Relaxed structures: amorphous Si95Mg5 oxynitride with 51% N

A learned potential made each cell by melting and quenching, and DFT then relaxed it at 0 K.

A cell of the glass, with its volume free (Mg2N30O29Si36), relaxed in r2SCAN+rVV10:
97
Lattice="10.5191 0 0 0 10.5191 0 0 0 10.5191" pbc="T T T"
O 7.532 10.012 0.446
O 9.754 8.45 0.485
O 2.295 1.37 0.602
Si 1.45 10.491 0.74
O 0.948 6.699 0.87
Si 9.762 6.845 0.874
Si 4.129 8.729 1.14
Si 1.014 2.253 1.212
O 4.566 2.991 1.171
Si 5.279 4.641 1.238
O 8.672 2.368 1.292
O 2.511 9.33 1.256
O 6.805 4.72 1.423
N 0.16 0.733 1.653
Si 6.927 9.685 1.893
O 3.763 7.372 2.025
N 5.171 9.827 2.06
O 7.179 8.127 2.235
O 9.141 6.392 2.251
Si 9.168 1.263 2.388
N 1.608 3.058 2.504
Mg 1.581 7.882 2.456
Mg 3.56 3.054 2.789
N 4.525 4.96 2.885
N 7.812 0.228 2.958
Si 7.954 7.038 3.146
Si 3.688 6.403 3.385
Si 4.519 10.175 3.607
O 3.725 1.198 3.697
O 2.066 6.346 3.695
N 9.62 2.21 3.774
O 6.939 6.04 3.815
Si 0.709 2.92 3.879
O 3.408 8.996 3.883
N 0.812 8.999 4.059
O 0.461 4.448 4.317
Si 5.594 5.33 4.263
O 8.775 7.81 4.287
Si 7.364 0.214 4.647
N 4.582 6.576 4.886
Si 9.846 8.857 4.866
N 5.714 10.171 4.901
Si 8.713 2.93 5.016
O 7.238 1.948 5.051
O 8.374 4.525 5.075
Si 1.485 5.412 5.13
Si 2.214 8.977 5.093
N 1.506 2.125 5.211
O 5.696 4.003 5.18
Si 3.021 1.413 5.274
N 8.662 10.14 5.533
N 2.807 4.865 5.945
N 2.926 10.359 5.871
Si 5.894 2.665 6.006
N 4.523 1.696 6.216
N 0.239 5.953 6.231
N 2.369 7.635 6.224
Si 4.602 10.431 6.317
N 9.675 3.104 6.424
Si 9.41 4.878 6.368
Si 3.598 6.295 6.377
N 10.327 8.608 6.471
Si 0.496 2.116 6.656
Si 0.819 7.393 7.009
Si 9.515 9.955 7.04
O 0.039 0.656 7.118
O 6.775 2.802 7.328
O 8.543 5.467 7.565
O 4.615 9.49 7.618
O 1.365 2.672 7.843
N 4.255 6.145 8.037
N 6.515 0.232 8.631
N 9.047 9.478 8.63
Si 6.9 1.967 8.717
N 0.772 7.625 8.728
N 1.781 5.113 9.128
Si 5.072 9.934 9.129
Si 1.578 3.414 9.223
Si 3.532 5.004 9.173
Si 8.149 5.575 9.157
N 8.463 1.569 9.302
N 3.283 3.266 9.397
N 6.937 6.655 9.37
Si 5.314 6.756 9.439
Si 10.369 8.856 9.5
Si 7.966 10.461 9.473
O 8.164 3.972 9.602
O 5.825 2.656 9.661
Si 0.759 6.244 9.718
O 0.924 10.031 9.82
O 4.255 0.613 9.909
N 9.617 5.946 10.006
N 4.81 8.475 10.089
Si 4.353 2.248 10.197
Si 9.074 2.822 10.282
N 0.309 3.003 10.353
N 4.509 5.55 10.476

A cell of the glass, with its volume free (Mg2N32O30Si38), relaxed in r2SCAN+rVV10:
102
Lattice="10.7386 0 0 0 10.7386 0 0 0 10.7386" pbc="T T T"
N 5.307 4.19 0.237
N 6.794 8.214 0.382
Si 2.547 6.563 0.504
Si 5.767 0.929 0.596
Mg 0.33 2.685 0.685
O 0.956 6.278 0.675
N 9.614 8.894 0.673
Si 8.419 7.802 0.783
N 9.874 0.988 1.015
O 3.203 5.071 1.262
Si 10.259 10.122 1.381
O 4.691 1.781 1.453
N 7.039 0.246 1.564
N 10.183 4.264 1.564
O 7.632 4.702 1.569
Si 8.389 1.207 1.655
Si 6.047 4.677 1.76
N 3.035 7.476 1.843
Si 0.394 5.552 2.05
Si 6.327 7.73 2.011
N 5.503 6.242 2.104
O 7.937 7.4 2.326
O 1.24 2.106 2.523
Si 8.82 4.046 2.468
Si 3.869 6.158 2.465
N 8.097 2.449 2.682
N 0.545 10.034 2.696
N 5.549 8.939 2.912
N 3.136 0.231 2.973
Si 4.214 1.489 3.017
O 1.487 4.771 3.042
Mg 3.518 9.033 2.986
O 10.734 6.735 3.132
Si 6.451 10.319 3.133
Si 1.559 0.597 3.155
N 5.85 3.856 3.385
Si 1.839 3.289 3.553
N 3.471 2.903 3.739
N 5.717 1.042 3.779
Si 6.738 2.429 3.786
O 3.799 5.578 4.002
O 7.803 10.015 4.007
N 9.1 4.432 4.114
Si 4.471 4.137 4.445
Si 0.461 9.607 4.406
Si 0.199 7.23 4.683
O 1.019 0.389 4.761
N 1.636 8.328 4.817
N 9.885 8.652 4.944
N 0.98 3.144 4.999
Si 10.491 4.321 5.134
O 7.353 2.628 5.287
Si 8.269 9.134 5.307
Si 8.137 4.041 5.513
N 0.128 5.925 5.75
O 7.3 7.905 5.789
O 3.58 9.885 5.876
N 7.03 5.204 6.007
N 4.515 4.039 6.233
Si 2.403 8.777 6.328
Si 1.399 2.251 6.439
N 9.501 3.955 6.548
O 8.166 10.172 6.547
N 3.092 1.728 6.576
Si 4.102 0.368 6.862
Si 7.221 6.689 6.877
O 5.756 0.616 7.024
O 0.093 1.468 6.993
Si 5.836 4.709 7.114
Si 9.94 5.474 7.177
O 1.176 9.529 7.186
Si 3.451 3.226 7.399
N 1.763 3.566 7.562
N 3.104 7.887 7.592
Si 7.239 0.151 7.671
N 5.656 6.326 7.741
N 8.697 6.533 7.749
O 8.345 1.285 8.201
O 6.571 3.765 8.271
Si 9.972 1.378 8.367
O 3.658 10.63 8.357
Si 4.253 6.947 8.54
N 10.72 5.373 8.719
Si 0.582 9.396 8.715
O 10.463 8.077 8.916
Si 3.297 9.151 8.864
O 6.913 9.819 8.864
N 4.13 3.371 8.968
Si 0.888 3.942 8.964
O 10.493 10.737 9.064
Si 9.685 6.691 9.191
O 10.545 2.648 9.317
N 4.618 8.317 9.479
Si 5.741 3.276 9.593
N 3.311 6.023 9.734
O 1.899 9.266 9.713
Si 5.952 9.157 10.036
O 6.389 1.873 10.15
O 1.868 3.767 10.318
Si 3.603 4.397 10.36
O 8.884 6.551 10.561
O 5.077 10.384 10.703

A cell of the glass, with its volume free (Mg2N30O29Si36), relaxed in r2SCAN+rVV10:
97
Lattice="10.4513 0 0 0 10.4513 0 0 0 10.4513" pbc="T T T"
O 5.737 3.874 0.07
O 3.217 2.918 0.157
N 1.378 9.127 0.23
Si 1.536 3.086 0.324
Si 8.358 6.16 0.308
O 7.429 9.543 0.4
O 9.048 2.034 0.847
N 4.759 8.843 0.778
Mg 9.548 9.266 0.803
N 3.577 6.249 1.048
O 9.294 7.204 1.166
O 7.802 4.978 1.277
Si 6.521 4.008 1.476
Si 6.162 9.54 1.458
O 5.645 0.629 1.61
N 2.37 0.425 1.753
Si 3.987 7.81 1.858
N 1.606 3.086 2.076
Si 1.625 9.322 2.081
Si 8.574 2.039 2.384
N 6.983 2.682 2.413
Si 4.266 5.586 2.426
O 5.288 4.374 2.508
O 1.008 6.414 2.614
Si 10.135 7.371 2.611
N 0.067 8.996 2.61
Si 2.527 1.782 2.806
N 5.151 6.951 2.784
Si 5.703 1.613 2.877
N 2.868 8.494 2.973
N 6.671 9.015 3.039
O 8.482 0.556 3.066
O 4.168 2.157 3.21
O 9.552 2.939 3.308
Si 0.688 3.247 3.514
O 3.208 5.222 3.634
O 9.054 6.753 3.641
Si 1.73 5.94 4.004
Si 5.889 7.8 4.026
Si 7.396 10.233 4.027
O 6.209 0.91 4.248
N 1.695 2.04 4.325
N 0.755 4.668 4.498
Mg 4.342 3.709 4.659
Si 3.003 8.499 4.833
O 4.642 8.276 4.955
N 6.838 6.877 5.129
Si 8.557 6.635 5.168
N 1.886 7.145 5.215
O 7.757 9.487 5.384
N 6.087 4.259 5.651
Si 7.647 3.817 5.797
N 8.839 4.99 5.797
N 2.553 9.629 5.912
Si 1.827 2.442 6.029
O 8.099 2.358 6.134
Si 0.069 4.569 6.064
N 9.572 7.663 6.122
N 3.029 3.658 6.19
Si 5.962 5.874 6.249
O 0.323 3.021 6.424
O 4.343 6.006 6.525
Si 0.772 7.305 6.585
Si 8.85 9.19 6.643
N 9.652 0.144 6.863
O 4.656 0.515 6.902
Si 3.055 0.102 7.164
O 2.124 1.417 7.216
Si 3.35 4.888 7.203
Si 8.719 1.395 7.344
N 0.795 5.621 7.256
O 6.766 6.11 7.642
O 1.023 8.323 7.85
Si 5.606 0.89 8.136
N 8.011 8.602 8.139
N 7.276 0.849 8.176
O 9.282 2.379 8.549
Si 7.768 6.969 8.587
O 4.974 2.271 8.716
N 3.707 4.837 8.882
Si 0.305 5.435 9.082
N 3.489 7.718 9.124
O 5.647 9.88 9.055
N 3.112 10.305 9.068
N 9.102 5.992 9.202
Si 7.677 9.946 9.186
Si 1.759 8.113 9.293
Si 4.283 9.122 9.608
O 9.252 0.039 9.727
Si 4.414 3.44 9.663
N 1.448 6.51 9.733
Si 9.797 1.631 9.882
Si 3.128 6.184 9.861
N 0.529 4.078 9.973
O 7.07 6.953 10.11
N 1 1.539 10.159
Si 2.047 0.268 10.407

A cell of the glass, with its volume free (Mg2N30O29Si36), relaxed in r2SCAN+rVV10:
97
Lattice="10.5556 0 0 0 10.5556 0 0 0 10.5556" pbc="T T T"
N 7.301 8.292 0.045
N 9.801 6.291 0.218
Si 9.575 4.613 0.316
O 4.23 10.235 0.341
Mg 2.767 6.805 0.531
Si 5.877 7.45 0.607
N 1.579 0.47 0.669
N 1.09 7.902 0.731
N 3.802 2.225 0.905
O 6.449 5.978 1.011
Si 3.142 0.63 1.13
O 2.788 5.079 1.219
N 7.473 0.089 1.442
Si 7.573 8.9 1.619
Si 10.353 7.289 1.675
O 9.692 4.236 1.87
N 6.049 8.088 2.235
O 6.151 2.176 2.392
N 8.99 8.227 2.406
Si 4.509 2.181 2.477
Si 2.806 4.614 2.716
N 3.677 0.61 2.797
Si 7.386 1.18 2.8
N 0.39 6.393 3.029
Si 0.022 4.71 3.097
O 1.414 3.846 3.19
O 8.732 2.011 3.265
N 4.09 3.639 3.299
O 2.903 5.947 3.72
Si 5.989 7.157 3.675
O 6.101 5.515 3.856
Si 3.233 10.028 4.045
N 2.06 8.558 4.145
Si 1.63 6.868 4.168
Si 8.941 8.365 4.156
N 6.887 0.527 4.347
O 7.132 8.389 4.338
Si 5.088 4.331 4.514
N 9.629 4.372 4.462
Si 9.371 2.687 4.633
O 4.811 7.372 4.783
N 2.048 0.298 4.945
O 8.914 6.939 4.919
N 9.837 9.564 4.862
O 4.622 9.783 4.868
O 5.867 3.012 5.001
Si 6.228 9.666 4.987
Si 0.928 9.507 5.113
Si 1.724 1.841 5.365
Si 6.719 1.77 5.524
N 0.147 2.084 5.451
Si 9.693 5.687 5.558
N 0.847 6.203 5.698
N 8.225 2.45 5.879
N 4.321 4.879 5.996
O 2.912 2.63 6.05
Si 4.563 6.595 6.226
O 6.703 9.364 6.49
O 1.13 9.183 6.722
O 6.085 6.692 6.803
N 8.643 5.254 6.918
Mg 9.837 0.952 6.954
N 6.032 1.172 6.977
N 3.139 7.194 7
Si 3.476 3.78 7.094
Si 8.289 3.589 7.176
Si 1.745 6.089 7.181
O 2.18 4.601 7.648
Si 7.428 6.357 7.631
O 6.792 3.603 7.781
Si 2.067 8.379 7.76
Si 6.335 10.241 7.79
O 8.18 7.745 7.969
Si 5.829 2.352 8.148
O 9.296 2.723 8.084
N 4.24 2.944 8.409
N 1.109 7.051 8.462
O 5.064 9.555 8.473
N 0.416 0.966 8.701
N 7.676 10.317 8.887
O 6.838 5.854 9.032
N 2.505 9.441 8.999
Si 8.253 8.725 9.259
Si 10.059 2.189 9.454
O 9.849 8.783 9.569
Si 1.392 0.042 9.679
N 6.082 1.738 9.738
Si 4.086 9.156 9.716
Si 0.233 7.433 9.888
O 0.038 3.601 10.077
Si 4.676 2.757 10.152
Si 7.461 0.824 10.317
N 4.434 7.622 10.327
O 8.877 1.616 10.421
Si 6.703 4.966 10.358
O 8.065 4.132 10.467
O 5.327 4.175 10.465

A cell of the glass, with its volume free (Mg2N30O29Si36), relaxed in r2SCAN+rVV10:
97
Lattice="10.5128 0 0 0 10.5128 0 0 0 10.5128" pbc="T T T"
N 9.382 9.368 0.283
Si 4.728 2.512 0.368
N 5.391 6.494 0.387
N 5.665 1.203 0.827
N 1.449 8.361 0.791
N 7.23 4.901 1.162
Si 1.368 6.672 1.155
O 2.899 0.023 1.26
Si 8.985 0.262 1.295
N 1.464 3.304 1.433
O 2.858 5.975 1.476
O 4.152 3.529 1.587
N 7.798 7.604 1.626
Si 6.649 6.412 1.699
Si 4.289 6.706 1.699
O 9.49 3.903 1.856
Si 2.542 9.124 1.933
O 10.203 1.109 1.992
O 3.923 8.264 1.98
Si 0.005 2.695 2.215
N 7.564 10.253 2.185
Si 6.456 1.085 2.287
Si 7.915 3.865 2.305
Si 2.798 3.297 2.499
N 7.717 2.215 2.601
N 0.779 6.695 2.789
N 5.443 6.219 2.904
Si 7.97 8.753 2.907
O 9.592 9.01 2.967
O 3.072 1.864 3.182
N 1.776 9.117 3.486
Si 0.328 8.208 3.55
O 0.05 2.725 3.838
N 5.691 1.542 3.863
N 7.229 4.228 3.914
N 2.211 4.27 4.013
Si 1.459 5.881 4.131
Si 7.128 2.468 4.242
Si 5.895 5.269 4.262
Si 4.077 1.382 4.397
O 7.411 8.282 4.359
O 4.715 4.259 4.723
O 3.811 10.314 4.681
Si 0.534 3.763 4.945
N 0.055 5.356 5.028
Si 2.31 9.771 4.964
O 2.383 6.842 5.107
O 10.418 7.929 5.095
O 1.302 0.513 5.209
O 7.901 1.807 5.524
Si 3.331 3.964 5.489
O 6.106 6.262 5.486
N 3.297 2.263 5.719
Si 7.028 7.567 5.842
Si 10.065 6.656 6.083
Si 1.757 1.656 6.278
N 0.635 2.947 6.41
O 2.375 9.034 6.497
N 8.426 6.769 6.554
N 2.529 4.842 6.671
Si 2.342 6.597 6.795
O 6.257 8.359 6.957
Si 7.785 1.754 7.195
O 7.17 3.293 7.312
N 0.703 6.728 7.4
O 4.661 4.07 7.514
O 1.809 0.816 7.652
O 6.795 0.781 7.934
Si 10.219 3.339 7.858
N 9.318 1.861 7.993
N 3.552 6.716 8.03
Si 2.038 9.736 7.953
N 9.533 4.879 8.136
Si 3.433 4.999 8.122
Si 8.22 6.029 8.114
Si 6.072 3.947 8.236
Mg 5.418 7.661 8.564
N 6.694 5.521 8.695
O 0.779 8.963 8.664
Si 10.471 6.186 8.917
O 3.154 9.905 9.164
N 0.461 3.039 9.395
N 8.983 7.022 9.357
Si 10.093 1.559 9.536
O 2.827 4.355 9.496
Mg 6.673 0.211 9.74
O 6.859 8.741 9.785
N 5.631 3.559 9.851
N 0.866 0.511 10.147
O 3.414 1.92 10.072
Si 0.463 9.341 10.241
Si 2.604 0.55 10.261
Si 1.437 4.05 10.334
Si 6.208 5.075 10.333
N 0.781 5.706 10.371
Si 8.221 8.151 10.444
O 8.723 1.284 10.488

A cell of the glass, with its volume free (Mg2N30O29Si36), relaxed in r2SCAN+rVV10:
97
Lattice="10.4121 0 0 0 10.4121 0 0 0 10.4121" pbc="T T T"
N 10.195 3.517 0.124
O 6.334 6.571 0.131
O 3.839 10.056 0.427
O 9.718 0.793 0.644
Si 5.52 9.987 0.639
N 4.589 2.856 0.826
O 8.972 8.657 0.831
N 1.264 9.375 0.821
O 7.35 3.144 0.862
O 8.645 5.68 0.858
Si 8.8 4.038 0.992
Si 1.287 7.592 0.985
O 2.186 1.488 1.22
Si 3.451 5.654 1.445
O 5.601 8.595 1.438
Si 10.06 9.779 1.355
Si 2.547 10.316 1.428
O 6.052 0.778 1.576
Si 6.098 2.417 1.613
Si 8.951 7.118 1.585
Si 3.142 2.744 1.722
N 2.709 7.111 1.69
Si 6.091 7.062 1.689
N 2.396 4.282 1.869
N 0.117 7.061 2.073
N 5.032 5.789 2.317
O 9.083 3.774 2.56
N 7.562 7.332 2.637
O 2.646 9.931 3.013
N 10.273 9.87 3.104
N 5.827 2.952 3.192
N 3.091 2.454 3.436
Mg 1.523 6.59 3.36
Si 1.812 3.693 3.536
Si 5.638 4.658 3.504
N 8.302 1.261 3.711
Si 9.1 2.745 3.798
O 7.029 5.249 3.985
Si 1.339 9.781 3.977
N 0.444 2.758 4.115
Si 7.596 6.726 4.235
Si 9.036 10.343 4.216
Si 4.524 2.641 4.311
N 1.926 5.04 4.527
N 4.631 4.278 4.832
N 1.297 8.19 4.832
O 8.425 3.545 5.032
N 9.135 6.352 5.026
O 1.398 0.452 5.189
Si 3.351 5.217 5.356
O 6.611 7.337 5.411
N 9.028 9.111 5.436
O 4.533 1.551 5.526
Si 10.107 7.713 5.505
Si 0.761 1.934 5.577
N 3.808 6.869 5.554
O 3.623 9.44 5.62
Si 2.724 8.115 5.838
Si 8.666 4.847 5.926
O 9.691 1.396 6.098
Si 4.258 0.256 6.433
N 1.692 2.623 6.853
N 7.214 5.136 6.863
O 9.684 4.302 7.021
Si 6.655 6.766 6.971
N 3.274 4.989 7.078
O 5.669 10.309 7.145
Si 8.802 8.843 7.197
Si 3.794 6.572 7.292
N 10.211 7.778 7.257
Si 8.88 1.471 7.512
N 2.44 7.688 7.59
O 3.105 0.387 7.654
O 7.593 7.909 7.682
N 7.286 2.105 7.797
Si 2.11 4.094 7.823
O 8.702 10.282 7.935
Si 7.077 3.894 8.126
N 5.272 6.78 8.054
Si 2.251 1.687 8.192
Si 0.944 6.866 8.229
Si 6.213 0.825 8.389
N 9.881 2.295 8.526
N 0.924 5.157 8.486
Si 9.873 4.046 8.732
O 4.958 1.683 8.882
N 2.852 3.066 9.012
N 5.649 4.207 9.006
O 8.295 4.418 9.107
Mg 2.079 9.364 9.165
O 1.304 0.868 9.278
Si 4.481 3.074 9.549
Si 5.348 5.819 9.512
O 6.341 10.151 9.639
O 1.007 7.506 9.73
Si 0.003 1.873 10.064
O 3.881 5.605 10.225
